Relaxed structures from a DFT study of these cases:
- a Se vacancy with added H near the interface of amorphous HfO2 on monolayer WSe2
- a Se vacancy near the interface of amorphous HfO2 on monolayer WSe2

They can include metastable forms and reference structures, such as a clean host or a free molecule. Learned potentials proposed many of the starting structures, and made any amorphous part.

A periodic cell (H9Hf50O104Se31W16, charge -1, net moment 2 μB), relaxed in r2SCAN+rVV10:
210
Lattice="13.1978 0 0 0 11.4296 0 0 0 20.1295" pbc="T T T"
Se 5.253 0.64 1.415
Se 8.619 0.616 1.51
Se 6.931 3.478 1.478
Se 5.226 6.33 1.542
Se 8.588 6.363 1.535
Se 6.957 9.215 1.515
Se 1.926 0.609 1.584
Se 11.886 0.62 1.615
Se 3.57 3.443 1.56
Se 0.316 3.476 1.596
Se 10.27 3.473 1.559
Se 1.957 6.34 1.615
Se 11.898 6.334 1.597
Se 0.32 9.193 1.612
Se 3.568 9.22 1.566
Se 10.256 9.21 1.59
W 5.277 2.481 3.128
W 6.885 11.156 3.115
W 8.573 2.521 3.168
W 3.611 5.345 3.225
W 6.92 5.373 3.161
W 10.226 5.382 3.22
W 5.262 8.284 3.165
W 8.573 8.268 3.212
W 3.671 11.136 3.168
W 1.963 2.5 3.258
W 11.871 2.525 3.269
W 0.315 5.374 3.274
W 11.875 8.232 3.271
W 1.983 8.257 3.271
W 0.327 11.09 3.292
W 10.21 11.11 3.255
H 5.271 0.642 4.015
Se 6.913 3.431 4.801
Se 8.54 6.335 4.848
Se 5.281 6.356 4.803
Se 6.879 9.282 4.831
Se 2.059 0.602 4.918
Se 8.473 0.646 4.863
Se 11.855 0.625 4.945
Se 3.668 3.395 4.875
Se 0.322 3.471 4.937
Se 10.179 3.479 4.884
Se 1.985 6.324 4.91
Se 11.848 6.321 4.934
Se 10.199 9.199 4.918
Se 3.688 9.266 4.885
Se 0.33 9.181 4.95
H 5.858 6.698 7.027
H 2.914 5.819 7.07
O 5.484 3.459 7.3
H 8.509 7.09 7.293
H 0.405 0.379 7.509
O 3.558 6.128 7.725
O 0.159 10.892 7.722
O 0.987 2.108 7.777
O 11.019 2.524 7.842
O 6.16 6.352 7.882
O 8.434 7.749 7.999
Hf 6.007 1.78 8.165
O 2.855 9.41 8.205
O 4.074 0.989 8.277
O 8.008 1.391 8.5
O 13.139 5.069 8.512
Hf 12.736 3.191 8.622
O 1.072 7.701 8.558
Hf 5.019 4.756 8.727
O 11.97 8.67 8.924
O 10.72 6.413 9.05
O 6.071 11.169 8.966
Hf 2.437 1.913 9.083
Hf 3.015 7.551 9.132
Hf 0.688 9.687 9.114
O 3.211 3.815 9.153
Hf 10.046 8.279 9.313
Hf 4.113 10.505 9.29
Hf 9.976 2.039 9.372
O 5.04 8.552 9.354
Hf 6.864 7.504 9.476
O 8.809 3.764 9.626
Hf 12.773 6.72 9.576
O 9.91 11.232 9.731
O 5.835 2.94 9.754
O 2.134 11.419 9.797
O 8.147 9.214 9.867
Hf 7.85 11.242 9.904
O 0.881 2.942 10.242
O 6.511 5.519 10.175
O 4.089 6.061 10.232
O 11.799 1.349 10.285
O 11.336 3.656 10.34
Hf 9.958 5.204 10.617
O 1.654 6.266 10.622
O 2.28 9.061 10.637
O 8.821 7.04 10.732
O 13.093 10.595 10.935
Hf 7.355 3.327 11.048
Hf 2.393 4.391 11.003
O 8.417 1.458 11.125
O 3.21 2.106 11.126
O 13.143 8.044 11.215
O 10.518 8.991 11.227
O 11.608 6.08 11.418
O 4.302 10.78 11.362
Hf 11.201 11.117 11.358
O 6.415 7.857 11.589
O 7.082 10.511 11.7
Hf 12.673 2.664 11.818
Hf 1.74 11.015 11.836
Hf 5.26 6.078 11.902
O 8.902 4.35 12.143
Hf 8.47 8.751 12.078
Hf 1.74 7.764 12.151
O 6.31 1.918 12.315
Hf 4.407 1.302 12.445
O 0.909 4.254 12.392
O 3.798 4.676 12.392
O 6.384 4.464 12.511
O 3.842 7.818 12.465
Hf 5.298 9.38 12.611
O 0.788 1.257 12.664
O 11.281 1.256 12.743
Hf 11.717 7.671 12.675
O 9.387 10.672 12.888
Hf 7.658 0.526 13.147
O 1.385 9.52 13.173
O 2.974 0.173 13.377
O 11.813 3.722 13.354
O 9.758 8.05 13.511
O 0.456 7.126 13.63
O 5.622 11.303 13.638
O 7.167 8.941 13.715
O 11.921 9.545 13.681
O 8.573 2.259 13.81
O 3.702 2.486 14.003
Hf 7.864 4.234 13.953
Hf 0.067 5.063 14.146
O 7.997 6.234 14.105
O 5.244 6.308 14.067
O 11.464 6.204 14.168
Hf 10.554 2.414 14.256
Hf 4.274 4.37 14.447
Hf 1.887 1.534 14.481
O 2.668 5.614 14.577
O 4.812 9.006 14.632
O 0.71 3.137 14.844
Hf 10.236 10.044 14.8
O 6.237 3.877 15.07
O 9.625 4.268 15.148
Hf 6.655 7.543 15.104
Hf 0.345 9.398 15.075
O 7.726 11.356 15.128
Hf 9.771 6.497 15.169
O 10.265 0.657 15.283
Hf 3.507 7.301 15.26
O 1.218 11.248 15.452
Hf 5.64 10.735 15.581
O 2.086 8.616 15.781
O 10.17 8.352 15.949
O 11.518 2.606 16.106
O 11.938 10.298 16.056
O 13.172 5.19 16.165
O 5.2 7.103 16.41
O 2.294 2.086 16.491
O 4.222 3.993 16.54
O 7.962 6.829 16.451
O 6.697 9.34 16.594
O 6.078 1.135 16.654
O 12.919 8.007 16.81
O 4.015 11.079 16.809
O 8.136 2.866 16.864
Hf 0.254 3.22 16.908
Hf 8.309 0.781 16.959
Hf 11.412 0.584 17.139
Hf 6.198 3.393 17.072
O 10.229 5.841 17.1
O 2.954 6.578 17.066
O 9.618 10.612 17.143
Hf 10.105 3.732 17.269
Hf 1.957 0.146 17.418
O 0.092 1.19 17.606
Hf 1.697 8.006 17.834
Hf 10.807 8.917 17.807
Hf 12.389 6.127 17.911
O 9.972 1.689 17.991
O 6.456 5.132 18.043
Hf 3.216 3.121 18.11
O 11.911 4.101 18.172
Hf 4.741 6.47 18.233
Hf 8.171 6.427 18.343
O 1.396 9.949 18.314
Hf 5.087 0.504 18.449
O 1.419 3.772 18.384
O 7.316 0.049 18.55
O 8.882 8.367 18.595
Hf 7.089 9.423 18.57
O 5.231 2.588 18.656
O 11.712 10.567 18.722
O 3.119 1.129 18.794
O 9.015 4.57 18.924
O 0.821 6.613 18.879
O 11.306 7.428 18.936
O 6.466 7.487 18.899
O 3.616 8.084 18.901
H 12.639 10.456 19.002
O 3.623 4.979 19.138
H 4.121 8.916 19.129
O 5.251 10.061 19.11
H 2.705 5.298 19.264
H 8.516 3.992 19.518

A periodic cell (H9Hf50O104Se31W16, charge -3), relaxed in r2SCAN+rVV10:
210
Lattice="13.1978 0 0 0 11.4296 0 0 0 20.1295" pbc="T T T"
Se 5.228 0.654 1.403
Se 6.927 3.531 1.43
Se 6.97 9.201 1.431
Se 8.541 0.639 1.533
Se 10.259 3.502 1.531
Se 5.191 6.351 1.536
Se 8.566 6.382 1.514
Se 1.847 0.641 1.556
Se 11.841 0.648 1.616
Se 3.571 3.403 1.593
Se 0.288 3.516 1.577
Se 1.942 6.363 1.606
Se 11.878 6.366 1.583
Se 0.296 9.223 1.603
Se 10.232 9.24 1.581
Se 3.555 9.278 1.585
W 5.404 2.481 3.122
W 8.539 2.623 3.143
W 6.897 5.384 3.143
W 5.321 8.332 3.135
W 6.776 11.029 3.079
W 3.578 5.35 3.208
W 10.211 5.402 3.201
W 8.536 8.295 3.19
W 10.168 11.133 3.24
W 3.58 11.274 3.161
W 1.87 2.49 3.251
W 11.846 2.568 3.258
W 0.294 5.403 3.266
W 1.957 8.28 3.259
W 11.851 8.26 3.26
W 0.286 11.116 3.288
H 4.878 0.826 4.057
Se 8.363 0.671 4.786
Se 3.672 3.37 4.812
Se 6.927 3.476 4.839
Se 5.254 6.389 4.77
Se 8.518 6.361 4.824
Se 3.687 9.326 4.831
Se 1.99 0.632 4.944
Se 11.799 0.659 4.93
Se 0.283 3.51 4.944
Se 10.157 3.511 4.871
Se 1.976 6.349 4.901
Se 11.821 6.352 4.919
Se 0.309 9.2 4.938
Se 10.166 9.228 4.901
Se 6.866 9.275 4.885
H 3.048 5.908 6.934
H 5.933 6.661 6.978
H 8.521 7.13 7.249
O 5.488 3.453 7.293
H 0.429 0.344 7.451
O 3.575 6.113 7.726
O 0.174 10.878 7.726
O 1.02 2.08 7.76
O 11.011 2.554 7.806
O 6.194 6.346 7.864
O 8.465 7.739 8.004
Hf 6.035 1.766 8.111
O 2.872 9.394 8.206
O 4.106 0.971 8.268
O 8.03 1.391 8.491
O 13.155 5.033 8.538
O 1.09 7.681 8.546
Hf 12.756 3.145 8.579
Hf 5.046 4.75 8.7
O 11.992 8.657 8.921
O 6.097 11.159 8.957
Hf 2.467 1.896 9.064
O 3.248 3.794 9.142
O 10.747 6.393 9.058
Hf 3.032 7.53 9.112
Hf 0.717 9.668 9.096
Hf 9.991 2.05 9.333
Hf 10.073 8.256 9.309
Hf 4.136 10.492 9.28
O 5.066 8.541 9.352
Hf 6.887 7.5 9.457
O 8.823 3.768 9.623
Hf 12.801 6.695 9.57
O 5.876 2.923 9.725
O 9.926 11.253 9.694
O 2.166 11.405 9.792
O 8.182 9.212 9.873
Hf 7.864 11.243 9.895
O 11.886 1.342 10.147
O 0.922 2.938 10.209
O 6.528 5.528 10.16
O 4.1 6.042 10.226
O 11.341 3.63 10.33
Hf 9.983 5.189 10.629
O 1.672 6.247 10.608
O 2.301 9.042 10.629
O 8.862 7.033 10.743
O 13.118 10.574 10.914
Hf 7.369 3.315 11.035
Hf 2.433 4.378 10.976
O 8.413 1.451 11.117
O 3.241 2.096 11.115
O 13.167 8.026 11.207
O 10.552 9.004 11.224
Hf 11.238 11.142 11.269
O 11.641 6.055 11.422
O 4.32 10.766 11.356
O 6.447 7.852 11.587
O 7.093 10.508 11.695
Hf 12.712 2.662 11.758
Hf 1.763 10.978 11.834
Hf 5.286 6.075 11.893
Hf 1.772 7.744 12.143
Hf 8.501 8.762 12.075
O 8.931 4.324 12.151
O 6.323 1.926 12.34
Hf 4.42 1.292 12.447
O 0.946 4.222 12.367
O 3.837 4.654 12.375
O 6.425 4.473 12.49
O 3.874 7.804 12.462
O 0.787 1.223 12.635
O 11.253 1.309 12.575
Hf 5.334 9.376 12.608
Hf 11.752 7.657 12.671
O 9.391 10.653 12.896
Hf 7.669 0.518 13.157
O 1.418 9.483 13.161
O 11.833 3.718 13.299
O 2.984 0.158 13.37
O 9.791 8.055 13.521
O 0.479 7.08 13.592
O 5.626 11.287 13.636
O 7.213 8.942 13.719
O 11.987 9.479 13.747
O 8.618 2.238 13.821
O 3.696 2.473 13.998
Hf 7.875 4.212 13.956
Hf 0.082 5.038 14.108
O 8.011 6.216 14.123
O 5.271 6.294 14.063
Hf 10.601 2.398 14.193
O 11.476 6.191 14.162
Hf 4.265 4.358 14.436
Hf 1.875 1.506 14.473
O 2.675 5.614 14.532
O 4.864 8.995 14.619
O 0.685 3.09 14.803
Hf 10.281 9.973 14.789
O 6.226 3.845 15.047
O 7.688 0.031 15.143
O 10.613 0.559 15.052
O 9.637 4.258 15.139
Hf 6.673 7.552 15.115
Hf 0.382 9.321 15.136
Hf 9.785 6.479 15.179
Hf 3.546 7.297 15.228
O 1.183 11.243 15.441
Hf 5.619 10.747 15.603
O 2.227 8.679 15.747
O 10.182 8.306 15.996
O 11.493 2.607 16.075
O 13.182 5.129 16.111
O 11.963 10.135 16.216
O 5.215 7.109 16.41
O 2.27 2.082 16.475
O 4.198 3.993 16.53
O 7.963 6.832 16.472
O 13.162 7.818 16.602
O 6.677 9.372 16.619
O 6.038 1.139 16.709
O 3.987 11.094 16.801
O 8.094 2.874 16.857
Hf 0.236 3.194 16.885
O 9.563 10.664 16.898
Hf 11.411 0.572 17.027
Hf 8.225 0.789 17.031
O 2.97 6.534 17.014
Hf 6.158 3.375 17.062
O 10.23 5.828 17.098
Hf 10.093 3.729 17.245
Hf 1.927 0.122 17.405
O 0.059 1.167 17.583
Hf 12.412 6.146 17.806
Hf 1.728 7.956 17.797
O 9.944 1.66 17.893
Hf 10.617 9.002 17.873
O 6.441 5.116 18.024
Hf 3.176 3.117 18.115
O 11.905 4.107 18.118
Hf 4.714 6.424 18.221
O 1.399 9.894 18.226
O 1.379 3.756 18.367
Hf 8.116 6.403 18.367
Hf 5.028 0.518 18.509
O 7.28 0.024 18.606
O 8.809 8.39 18.616
O 5.188 2.602 18.657
Hf 6.971 9.405 18.655
O 3.069 1.127 18.786
O 0.811 6.58 18.833
O 11.402 7.538 18.801
O 11.395 10.709 18.761
O 8.995 4.561 18.901
O 6.418 7.451 18.893
O 3.601 8.013 18.908
O 3.59 4.957 19.133
O 5.148 10.05 19.095
H 4.059 8.85 19.188
H 2.696 5.283 19.356
H 12.089 10.743 19.431
H 8.544 4 19.552

A periodic cell (H9Hf50O104Se31W16, charge -3), relaxed in r2SCAN+rVV10:
210
Lattice="13.1978 0 0 0 11.4296 0 0 0 20.1295" pbc="T T T"
Se 5.13 0.747 1.323
Se 6.893 3.575 1.43
Se 5.169 6.407 1.519
Se 8.537 6.426 1.48
Se 3.468 9.257 1.528
Se 8.483 0.628 1.625
Se 1.865 0.651 1.585
Se 11.824 0.683 1.606
Se 0.27 3.521 1.601
Se 3.524 3.508 1.558
Se 10.213 3.504 1.56
Se 1.891 6.383 1.605
Se 11.844 6.378 1.587
Se 0.249 9.244 1.61
Se 10.211 9.274 1.596
Se 6.91 9.373 1.578
W 5.317 2.556 3.066
W 6.88 5.457 3.13
W 5.161 8.349 3.142
W 3.661 11.122 3.117
W 1.921 2.547 3.25
W 8.488 2.623 3.165
W 3.563 5.42 3.207
W 10.16 5.433 3.203
W 8.565 8.275 3.198
W 6.431 0.014 3.328
W 11.825 2.57 3.273
W 0.263 5.419 3.272
W 1.914 8.295 3.258
W 11.814 8.275 3.268
W 0.256 11.145 3.285
W 10.213 11.148 3.275
H 5.678 0.434 4.829
Se 8.407 0.696 4.847
Se 3.672 3.436 4.823
Se 6.863 3.532 4.801
Se 5.237 6.438 4.781
Se 8.49 6.381 4.849
Se 6.835 9.352 4.789
Se 2.053 0.621 4.873
Se 0.284 3.516 4.937
Se 10.118 3.534 4.872
Se 1.938 6.37 4.909
Se 11.787 6.36 4.924
Se 0.269 9.226 4.937
Se 10.144 9.241 4.92
Se 3.622 9.306 4.883
Se 11.821 0.686 4.969
H 3.056 5.876 6.941
H 5.942 6.658 6.994
O 5.499 3.432 7.293
H 8.528 7.132 7.251
H 0.459 0.331 7.446
O 3.595 6.094 7.721
O 0.202 10.867 7.726
O 1.044 2.071 7.753
O 11.028 2.543 7.804
O 6.213 6.329 7.871
O 8.474 7.741 8.007
Hf 6.054 1.743 8.104
O 2.894 9.381 8.202
O 4.123 0.955 8.27
O 8.048 1.375 8.495
O 13.168 5.018 8.533
O 1.108 7.667 8.542
Hf 12.774 3.13 8.576
Hf 5.068 4.731 8.707
O 12.007 8.646 8.917
O 6.114 11.148 8.97
Hf 2.487 1.882 9.065
O 3.268 3.782 9.146
O 10.759 6.385 9.055
Hf 3.052 7.516 9.104
Hf 0.735 9.654 9.097
Hf 10.006 2.037 9.33
Hf 10.088 8.25 9.311
O 5.088 8.53 9.348
Hf 4.155 10.477 9.287
Hf 6.904 7.489 9.465
O 8.839 3.754 9.624
Hf 12.815 6.683 9.564
O 5.9 2.905 9.72
O 9.943 11.239 9.696
O 2.184 11.391 9.793
O 8.197 9.203 9.884
Hf 7.881 11.234 9.906
O 11.902 1.33 10.145
O 0.938 2.922 10.205
O 6.55 5.511 10.169
O 4.127 6.043 10.222
O 11.357 3.618 10.327
Hf 9.998 5.178 10.624
O 1.692 6.232 10.603
O 2.326 9.025 10.622
O 8.879 7.024 10.744
O 13.136 10.562 10.91
Hf 7.384 3.301 11.04
Hf 2.446 4.363 10.977
O 8.434 1.442 11.121
O 3.261 2.083 11.116
O 13.188 8.015 11.196
O 10.57 8.994 11.225
Hf 11.257 11.13 11.269
O 11.659 6.044 11.415
O 4.339 10.75 11.364
O 6.464 7.844 11.595
O 7.109 10.497 11.708
Hf 12.724 2.65 11.754
Hf 1.78 10.967 11.833
Hf 5.305 6.067 11.896
Hf 1.793 7.729 12.137
Hf 8.519 8.752 12.083
O 8.94 4.324 12.15
O 6.341 1.909 12.34
O 0.96 4.205 12.364
O 3.851 4.651 12.369
Hf 4.438 1.277 12.451
O 6.431 4.456 12.499
O 3.89 7.798 12.48
O 0.802 1.21 12.627
O 11.269 1.297 12.575
Hf 5.355 9.369 12.624
Hf 11.772 7.645 12.664
O 9.405 10.642 12.901
Hf 7.684 0.506 13.173
O 1.433 9.468 13.154
O 11.838 3.711 13.289
O 2.998 0.148 13.37
O 9.815 8.045 13.521
O 0.496 7.059 13.576
O 7.237 8.932 13.735
O 12.007 9.469 13.736
O 5.643 11.276 13.651
O 8.629 2.232 13.821
O 3.713 2.467 13.994
Hf 7.891 4.21 13.959
Hf 0.091 5.024 14.101
O 8.025 6.213 14.14
O 5.297 6.29 14.065
Hf 10.613 2.388 14.192
O 11.492 6.182 14.158
Hf 4.29 4.353 14.43
Hf 1.888 1.502 14.465
O 2.7 5.606 14.524
O 4.893 8.986 14.635
O 0.682 3.072 14.793
Hf 10.309 9.964 14.787
O 10.626 0.551 15.05
O 6.248 3.841 15.057
O 9.646 4.248 15.138
Hf 6.697 7.548 15.14
Hf 0.4 9.318 15.128
O 7.7 0.03 15.164
Hf 9.807 6.475 15.181
Hf 3.564 7.293 15.217
O 1.198 11.242 15.433
Hf 5.639 10.735 15.627
O 2.25 8.684 15.735
O 10.172 8.309 16.006
O 11.5 2.602 16.073
O 0.007 5.116 16.103
O 11.978 10.127 16.202
O 5.226 7.094 16.41
O 2.279 2.083 16.465
O 4.211 3.994 16.522
O 7.983 6.815 16.501
O 13.187 7.803 16.573
O 6.05 1.146 16.725
O 6.676 9.375 16.68
O 3.998 11.098 16.8
O 8.106 2.873 16.881
Hf 0.24 3.183 16.881
O 9.58 10.673 16.913
Hf 11.421 0.561 17.027
O 2.972 6.532 16.998
Hf 8.233 0.785 17.057
Hf 6.169 3.377 17.07
O 10.295 5.817 17.068
Hf 10.108 3.731 17.242
Hf 1.94 0.118 17.396
O 0.071 1.157 17.575
Hf 12.423 6.142 17.787
Hf 1.732 7.956 17.779
O 9.961 1.656 17.899
Hf 10.58 9.001 17.891
O 6.431 5.117 18.048
Hf 3.177 3.119 18.097
O 11.921 4.099 18.117
Hf 4.701 6.422 18.216
O 1.393 9.895 18.216
O 1.378 3.742 18.369
Hf 8.084 6.413 18.405
Hf 5.034 0.534 18.514
O 7.278 0.023 18.631
O 5.181 2.617 18.662
O 8.787 8.4 18.657
O 3.07 1.134 18.779
O 0.825 6.579 18.821
O 11.417 7.543 18.781
Hf 6.941 9.416 18.75
O 11.432 10.688 18.76
O 9.014 4.586 18.892
O 6.393 7.454 18.918
O 3.6 8.022 18.889
O 3.558 4.97 19.116
H 4.066 8.869 19.141
O 5.108 10.061 19.109
H 2.65 5.292 19.291
H 12.213 10.648 19.328
H 8.598 4.011 19.554

A periodic cell (H9Hf50O104Se31W16, charge -2, net moment 1 μB), relaxed in r2SCAN+rVV10:
210
Lattice="13.1978 0 0 0 11.4296 0 0 0 20.1295" pbc="T T T"
Se 5.209 0.626 1.421
Se 8.634 0.634 1.46
Se 6.897 3.452 1.484
Se 10.249 3.486 1.535
Se 5.19 6.312 1.527
Se 8.549 6.37 1.505
Se 3.506 9.192 1.538
Se 6.902 9.247 1.518
Se 1.869 0.606 1.551
Se 11.861 0.625 1.605
Se 3.539 3.43 1.556
Se 0.285 3.477 1.579
Se 1.926 6.318 1.606
Se 11.868 6.337 1.576
Se 0.28 9.186 1.592
Se 10.222 9.213 1.572
W 8.59 2.498 3.147
W 6.897 5.376 3.14
W 5.188 8.269 3.143
W 3.59 11.115 3.109
W 6.933 11.261 3.1
W 5.212 2.439 3.151
W 1.915 2.49 3.242
W 3.583 5.326 3.219
W 10.19 5.395 3.197
W 8.538 8.274 3.185
W 10.181 11.118 3.237
W 11.841 2.538 3.253
W 0.279 5.368 3.261
W 1.936 8.238 3.251
W 11.837 8.233 3.252
W 0.293 11.085 3.272
H 5.77 0.834 4.097
Se 6.894 3.422 4.765
Se 8.505 6.35 4.827
Se 5.256 6.35 4.788
Se 6.83 9.324 4.77
Se 2.037 0.589 4.896
Se 11.833 0.629 4.925
Se 8.495 0.666 4.882
Se 3.62 3.371 4.881
Se 0.286 3.467 4.927
Se 10.155 3.496 4.866
Se 1.956 6.313 4.901
Se 11.811 6.324 4.915
Se 0.29 9.175 4.929
Se 10.158 9.2 4.896
Se 3.638 9.276 4.859
H 2.998 5.872 6.981
H 5.903 6.696 7.002
O 5.505 3.466 7.293
H 8.522 7.123 7.273
H 0.435 0.354 7.463
O 3.578 6.125 7.718
O 0.181 10.878 7.708
O 1.012 2.087 7.757
O 11.008 2.553 7.808
O 6.189 6.363 7.87
O 8.46 7.757 8.004
Hf 6.026 1.783 8.142
O 2.876 9.401 8.198
O 4.1 0.982 8.267
O 8.022 1.4 8.494
O 13.146 5.039 8.525
O 1.088 7.688 8.542
Hf 12.749 3.152 8.589
Hf 5.044 4.763 8.707
O 11.989 8.664 8.918
O 6.091 11.17 8.965
Hf 2.46 1.905 9.065
O 3.243 3.804 9.136
O 10.741 6.402 9.057
Hf 3.029 7.541 9.115
Hf 0.711 9.676 9.094
Hf 9.988 2.056 9.341
Hf 10.071 8.267 9.316
Hf 4.131 10.501 9.283
O 5.064 8.55 9.356
Hf 6.886 7.513 9.469
O 8.819 3.776 9.625
Hf 12.798 6.701 9.567
O 5.861 2.941 9.741
O 9.924 11.26 9.7
O 2.159 11.411 9.787
O 8.179 9.221 9.878
Hf 7.862 11.251 9.902
O 11.879 1.351 10.16
O 0.916 2.946 10.211
O 6.526 5.538 10.162
O 4.097 6.051 10.226
O 11.337 3.638 10.331
Hf 9.979 5.198 10.629
O 1.667 6.253 10.604
O 2.3 9.046 10.622
O 8.857 7.043 10.746
O 13.117 10.582 10.911
Hf 7.37 3.324 11.043
Hf 2.428 4.385 10.976
O 8.414 1.46 11.12
O 3.236 2.103 11.113
O 13.164 8.033 11.204
O 10.549 9.009 11.228
Hf 11.237 11.147 11.279
O 11.638 6.062 11.421
O 4.311 10.775 11.358
O 6.444 7.861 11.594
O 7.089 10.517 11.699
Hf 12.707 2.67 11.766
Hf 1.763 10.988 11.831
Hf 5.282 6.082 11.893
Hf 1.765 7.75 12.141
Hf 8.498 8.771 12.081
O 8.928 4.332 12.154
O 6.322 1.933 12.341
Hf 4.417 1.304 12.448
O 0.942 4.232 12.37
O 3.835 4.66 12.372
O 6.422 4.482 12.495
O 3.868 7.812 12.465
O 0.786 1.232 12.635
O 11.256 1.311 12.594
Hf 5.327 9.387 12.605
Hf 11.747 7.663 12.67
O 9.388 10.661 12.896
Hf 7.667 0.525 13.162
O 1.416 9.492 13.157
O 11.829 3.726 13.306
O 2.982 0.167 13.371
O 9.788 8.063 13.526
O 0.473 7.097 13.598
O 5.624 11.298 13.635
O 7.21 8.955 13.725
O 11.98 9.496 13.732
O 8.611 2.247 13.825
O 3.692 2.482 13.999
Hf 7.872 4.219 13.958
Hf 0.08 5.047 14.111
O 8.008 6.224 14.125
O 5.266 6.301 14.061
Hf 10.594 2.405 14.201
O 11.472 6.2 14.165
Hf 4.261 4.368 14.432
Hf 1.871 1.514 14.47
O 2.668 5.623 14.526
O 4.86 9.004 14.618
O 0.681 3.099 14.81
Hf 10.284 9.98 14.787
O 6.223 3.853 15.05
O 10.568 0.572 15.077
O 9.633 4.267 15.148
Hf 6.666 7.554 15.104
Hf 0.378 9.33 15.122
O 7.686 0.028 15.152
Hf 9.781 6.486 15.18
Hf 3.536 7.309 15.22
O 1.183 11.249 15.441
Hf 5.616 10.754 15.597
O 2.22 8.694 15.752
O 10.18 8.315 15.999
O 11.488 2.611 16.086
O 13.175 5.139 16.116
O 11.959 10.152 16.194
O 5.207 7.12 16.402
O 2.269 2.086 16.476
O 4.196 4.009 16.53
O 7.955 6.856 16.471
O 13.151 7.835 16.608
O 6.662 9.383 16.637
O 6.035 1.148 16.706
O 3.988 11.101 16.803
O 8.093 2.877 16.868
Hf 0.226 3.202 16.888
O 9.562 10.668 16.942
Hf 11.404 0.575 17.037
Hf 8.224 0.792 17.035
O 2.957 6.542 17.005
Hf 6.156 3.38 17.059
O 10.207 5.839 17.113
Hf 10.088 3.735 17.255
Hf 1.921 0.128 17.403
O 0.058 1.171 17.584
Hf 12.408 6.159 17.81
Hf 1.722 7.971 17.79
O 9.942 1.664 17.914
Hf 10.605 9.001 17.874
O 6.438 5.123 18.021
Hf 3.17 3.122 18.1
O 11.898 4.121 18.125
Hf 4.706 6.425 18.201
O 1.385 9.909 18.247
O 1.372 3.752 18.375
Hf 8.112 6.409 18.356
Hf 5.024 0.526 18.491
O 7.27 0.029 18.612
O 8.796 8.4 18.642
O 5.179 2.608 18.657
Hf 6.953 9.406 18.651
O 3.066 1.133 18.789
O 0.812 6.59 18.835
O 11.394 7.542 18.816
O 11.456 10.684 18.762
O 8.983 4.566 18.913
O 6.408 7.454 18.906
O 3.607 8.027 18.885
O 3.567 4.971 19.125
H 4.077 8.868 19.143
O 5.136 10.064 19.119
H 2.658 5.298 19.287
H 12.287 10.616 19.252
H 8.507 3.996 19.539
